Relaxed structures from a DFT study of MoSi2 (I4/mmm); C11b structure, under a constant hydrostatic pressure of 8 GPa, in shear on (110) along [1-11]

They can include metastable forms, forms that only their symmetry keeps from distorting, and reference structures, such as a clean host or a free molecule. Many lattices were held, and may come from another functional.

The crystal (MoSi2), relaxed in r2SCAN with the lattice free, under a hydrostatic pressure of 8 GPa:
{"group": "I4/mmm", "cell": {"a": 3.163, "c": 7.744}, "sites": [["Mo", "2a", 0, 0, 0], ["Si", "4e", 0, 0, 0.3348]]}

The crystal (MoSi2), relaxed in r2SCAN with its shear strain held at 1.4% and its other strains free, under a hydrostatic pressure of 8 GPa:
{"group": "P-1", "cell": {"a": 3.149, "b": 3.178, "c": 4.45, "alpha": 69.49, "beta": 69.69, "gamma": 89.99}, "sites": [["Mo", "1a", 0, 0, 0], ["Si", "2i", 0.3351, 0.3351, 0.3305]]}

The crystal (MoSi2), relaxed in r2SCAN with its shear strain held at 3.5% and its other strains free, under a hydrostatic pressure of 8 GPa:
{"group": "P-1", "cell": {"a": 3.129, "b": 3.201, "c": 4.419, "alpha": 69.75, "beta": 70.28, "gamma": 89.91}, "sites": [["Mo", "1a", 0, 0, 0], ["Si", "2i", 0.3358, 0.3358, 0.3304]]}

The crystal (MoSi2), relaxed in r2SCAN with its shear strain held at 7% and its other strains free, under a hydrostatic pressure of 8 GPa:
{"group": "P-1", "cell": {"a": 3.1, "b": 3.243, "c": 4.369, "alpha": 70.09, "beta": 71.25, "gamma": 89.66}, "sites": [["Mo", "1a", 0, 0, 0], ["Si", "2i", 0.3369, 0.3369, 0.3302]]}

The crystal (MoSi2), relaxed in r2SCAN with its shear strain held at 10.5% and its other strains free, under a hydrostatic pressure of 8 GPa:
{"group": "P-1", "cell": {"a": 3.075, "b": 3.289, "c": 4.32, "alpha": 70.33, "beta": 72.14, "gamma": 89.23}, "sites": [["Mo", "1a", 0, 0, 0], ["Si", "2i", 0.3378, 0.3377, 0.33]]}

The crystal (MoSi2), relaxed in r2SCAN with its shear strain held at 14% and its other strains free, under a hydrostatic pressure of 8 GPa:
{"group": "P-1", "cell": {"a": 3.057, "b": 3.335, "c": 4.273, "alpha": 70.5, "beta": 73.01, "gamma": 88.65}, "sites": [["Mo", "1a", 0, 0, 0], ["Si", "2i", 0.3383, 0.3382, 0.3301]]}

The crystal (MoSi2), relaxed in r2SCAN with its shear strain held at 17.5% and its other strains free, under a hydrostatic pressure of 8 GPa:
{"group": "P-1", "cell": {"a": 3.04, "b": 3.385, "c": 4.23, "alpha": 70.56, "beta": 73.85, "gamma": 87.94}, "sites": [["Mo", "1a", 0, 0, 0], ["Si", "2i", 0.3384, 0.3384, 0.3303]]}

The crystal (MoSi2), relaxed in r2SCAN with its shear strain held at 21% and its other strains free, under a hydrostatic pressure of 8 GPa:
{"group": "P-1", "cell": {"a": 3.027, "b": 3.437, "c": 4.19, "alpha": 70.55, "beta": 74.61, "gamma": 87.09}, "sites": [["Mo", "1a", 0, 0, 0], ["Si", "2i", 0.3382, 0.3382, 0.3306]]}

The crystal (MoSi2), relaxed in r2SCAN with its shear strain held at 28% and its other strains free, under a hydrostatic pressure of 8 GPa:
{"group": "P-1", "cell": {"a": 2.999, "b": 3.552, "c": 4.125, "alpha": 70.47, "beta": 75.78, "gamma": 85.16}, "sites": [["Mo", "1a", 0, 0, 0], ["Si", "2i", 0.3366, 0.3376, 0.331]]}

The crystal (MoSi2), relaxed in r2SCAN with its shear strain held at 31.5% and its other strains free, under a hydrostatic pressure of 8 GPa:
{"group": "P-1", "cell": {"a": 2.971, "b": 3.621, "c": 4.106, "alpha": 70.28, "beta": 76.32, "gamma": 84.22}, "sites": [["Mo", "1a", 0, 0, 0], ["Si", "2i", 0.3353, 0.3371, 0.331]]}

The crystal (MoSi2), relaxed in r2SCAN with its shear strain held at 24.5% and its other strains free, under a hydrostatic pressure of 8 GPa:
{"group": "P-1", "cell": {"a": 3.012, "b": 3.493, "c": 4.156, "alpha": 70.54, "beta": 75.23, "gamma": 86.18}, "sites": [["Mo", "1a", 0, 0, 0], ["Si", "2i", 0.3379, 0.3382, 0.3307]]}

The crystal (MoSi2), relaxed in PBEsol with the lattice free, under a hydrostatic pressure of 8 GPa:
{"group": "I4/mmm", "cell": {"a": 3.153, "c": 7.748}, "sites": [["Mo", "2a", 0, 0, 0], ["Si", "4e", 0, 0, 0.3346]]}

The crystal (MoSi2), relaxed in PBEsol with its shear strain held at 1.4% and its other strains free, under a hydrostatic pressure of 8 GPa:
{"group": "P-1", "cell": {"a": 3.139, "b": 3.168, "c": 4.449, "alpha": 69.54, "beta": 69.75, "gamma": 89.99}, "sites": [["Mo", "1a", 0, 0, 0], ["Si", "2i", 0.3349, 0.3349, 0.3308]]}

The crystal (MoSi2), relaxed in PBEsol with its shear strain held at 3.5% and its other strains free, under a hydrostatic pressure of 8 GPa:
{"group": "P-1", "cell": {"a": 3.12, "b": 3.191, "c": 4.418, "alpha": 69.81, "beta": 70.34, "gamma": 89.91}, "sites": [["Mo", "1a", 0, 0, 0], ["Si", "2i", 0.3355, 0.3355, 0.3307]]}

The crystal (MoSi2), relaxed in PBEsol with its shear strain held at 7% and its other strains free, under a hydrostatic pressure of 8 GPa:
{"group": "P-1", "cell": {"a": 3.09, "b": 3.233, "c": 4.367, "alpha": 70.15, "beta": 71.3, "gamma": 89.66}, "sites": [["Mo", "1a", 0, 0, 0], ["Si", "2i", 0.3365, 0.3365, 0.3306]]}

The crystal (MoSi2), relaxed in PBEsol with its shear strain held at 10.5% and its other strains free, under a hydrostatic pressure of 8 GPa:
{"group": "P-1", "cell": {"a": 3.065, "b": 3.279, "c": 4.319, "alpha": 70.38, "beta": 72.22, "gamma": 89.22}, "sites": [["Mo", "1a", 0, 0, 0], ["Si", "2i", 0.3372, 0.3372, 0.3305]]}

The crystal (MoSi2), relaxed in PBEsol with its shear strain held at 14% and its other strains free, under a hydrostatic pressure of 8 GPa:
{"group": "P-1", "cell": {"a": 3.046, "b": 3.325, "c": 4.273, "alpha": 70.56, "beta": 73.1, "gamma": 88.64}, "sites": [["Mo", "1a", 0, 0, 0], ["Si", "2i", 0.3374, 0.3374, 0.3308]]}

The crystal (MoSi2), relaxed in PBEsol with its shear strain held at 17.5% and its other strains free, under a hydrostatic pressure of 8 GPa:
{"group": "P-1", "cell": {"a": 3.029, "b": 3.374, "c": 4.231, "alpha": 70.62, "beta": 73.94, "gamma": 87.93}, "sites": [["Mo", "1a", 0, 0, 0], ["Si", "2i", 0.3373, 0.3373, 0.331]]}

The crystal (MoSi2), relaxed in PBEsol with its shear strain held at 21% and its other strains free, under a hydrostatic pressure of 8 GPa:
{"group": "P-1", "cell": {"a": 3.015, "b": 3.427, "c": 4.192, "alpha": 70.61, "beta": 74.7, "gamma": 87.09}, "sites": [["Mo", "1a", 0, 0, 0], ["Si", "2i", 0.3369, 0.3371, 0.3313]]}

The crystal (MoSi2), relaxed in PBEsol with its shear strain held at 28% and its other strains free, under a hydrostatic pressure of 8 GPa:
{"group": "P-1", "cell": {"a": 2.983, "b": 3.543, "c": 4.128, "alpha": 70.53, "beta": 75.91, "gamma": 85.22}, "sites": [["Mo", "1a", 0, 0, 0], ["Si", "2i", 0.335, 0.3365, 0.3318]]}

The crystal (MoSi2), relaxed in PBEsol with its shear strain held at 31.5% and its other strains free, under a hydrostatic pressure of 8 GPa:
{"group": "P-1", "cell": {"a": 2.937, "b": 3.628, "c": 4.117, "alpha": 70.09, "beta": 76.49, "gamma": 84.52}, "sites": [["Mo", "1a", 0, 0, 0], ["Si", "2i", 0.3339, 0.3367, 0.3309]]}

The crystal (MoSi2), relaxed in PBEsol with its shear strain held at 24.5% and its other strains free, under a hydrostatic pressure of 8 GPa:
{"group": "P-1", "cell": {"a": 2.999, "b": 3.483, "c": 4.158, "alpha": 70.61, "beta": 75.34, "gamma": 86.2}, "sites": [["Mo", "1a", 0, 0, 0], ["Si", "2i", 0.3364, 0.337, 0.3315]]}

The crystal (MoSi2), relaxed in RPBE with the lattice free, under a hydrostatic pressure of 8 GPa:
{"group": "I4/mmm", "cell": {"a": 3.187, "c": 7.816}, "sites": [["Mo", "2a", 0, 0, 0], ["Si", "4e", 0, 0, 0.3345]]}

The crystal (MoSi2), relaxed in RPBE with its shear strain held at 1.4% and its other strains free, under a hydrostatic pressure of 8 GPa:
{"group": "P-1", "cell": {"a": 3.173, "b": 3.202, "c": 4.49, "alpha": 69.52, "beta": 69.72, "gamma": 89.99}, "sites": [["Mo", "1a", 0, 0, 0], ["Si", "2i", 0.3348, 0.3348, 0.331]]}

The crystal (MoSi2), relaxed in RPBE with its shear strain held at 3.5% and its other strains free, under a hydrostatic pressure of 8 GPa:
{"group": "P-1", "cell": {"a": 3.154, "b": 3.225, "c": 4.458, "alpha": 69.78, "beta": 70.31, "gamma": 89.91}, "sites": [["Mo", "1a", 0, 0, 0], ["Si", "2i", 0.3354, 0.3355, 0.3309]]}

The crystal (MoSi2), relaxed in RPBE with its shear strain held at 7% and its other strains free, under a hydrostatic pressure of 8 GPa:
{"group": "P-1", "cell": {"a": 3.124, "b": 3.267, "c": 4.407, "alpha": 70.14, "beta": 71.26, "gamma": 89.65}, "sites": [["Mo", "1a", 0, 0, 0], ["Si", "2i", 0.3365, 0.3365, 0.3308]]}

The crystal (MoSi2), relaxed in RPBE with its shear strain held at 10.5% and its other strains free, under a hydrostatic pressure of 8 GPa:
{"group": "P-1", "cell": {"a": 3.1, "b": 3.312, "c": 4.359, "alpha": 70.39, "beta": 72.21, "gamma": 89.22}, "sites": [["Mo", "1a", 0, 0, 0], ["Si", "2i", 0.3371, 0.3371, 0.3308]]}

The crystal (MoSi2), relaxed in RPBE with its shear strain held at 14% and its other strains free, under a hydrostatic pressure of 8 GPa:
{"group": "P-1", "cell": {"a": 3.081, "b": 3.358, "c": 4.312, "alpha": 70.54, "beta": 73.1, "gamma": 88.63}, "sites": [["Mo", "1a", 0, 0, 0], ["Si", "2i", 0.3374, 0.3374, 0.3309]]}

The crystal (MoSi2), relaxed in RPBE with its shear strain held at 17.5% and its other strains free, under a hydrostatic pressure of 8 GPa:
{"group": "P-1", "cell": {"a": 3.064, "b": 3.409, "c": 4.27, "alpha": 70.63, "beta": 73.9, "gamma": 87.91}, "sites": [["Mo", "1a", 0, 0, 0], ["Si", "2i", 0.3374, 0.3375, 0.3311]]}

The crystal (MoSi2), relaxed in RPBE with its shear strain held at 21% and its other strains free, under a hydrostatic pressure of 8 GPa:
{"group": "P-1", "cell": {"a": 3.05, "b": 3.462, "c": 4.232, "alpha": 70.64, "beta": 74.65, "gamma": 87.06}, "sites": [["Mo", "1a", 0, 0, 0], ["Si", "2i", 0.337, 0.3373, 0.3314]]}

The crystal (MoSi2), relaxed in RPBE with its shear strain held at 28% and its other strains free, under a hydrostatic pressure of 8 GPa:
{"group": "P-1", "cell": {"a": 3.02, "b": 3.579, "c": 4.168, "alpha": 70.62, "beta": 75.8, "gamma": 85.14}, "sites": [["Mo", "1a", 0, 0, 0], ["Si", "2i", 0.335, 0.3367, 0.3319]]}

The crystal (MoSi2), relaxed in RPBE with its shear strain held at 31.5% and its other strains free, under a hydrostatic pressure of 8 GPa:
{"group": "P-1", "cell": {"a": 2.987, "b": 3.654, "c": 4.152, "alpha": 70.32, "beta": 76.35, "gamma": 84.25}, "sites": [["Mo", "1a", 0, 0, 0], ["Si", "2i", 0.3336, 0.3363, 0.3316]]}

The crystal (MoSi2), relaxed in RPBE with its shear strain held at 24.5% and its other strains free, under a hydrostatic pressure of 8 GPa:
{"group": "P-1", "cell": {"a": 3.035, "b": 3.518, "c": 4.198, "alpha": 70.66, "beta": 75.26, "gamma": 86.14}, "sites": [["Mo", "1a", 0, 0, 0], ["Si", "2i", 0.3364, 0.3372, 0.3316]]}
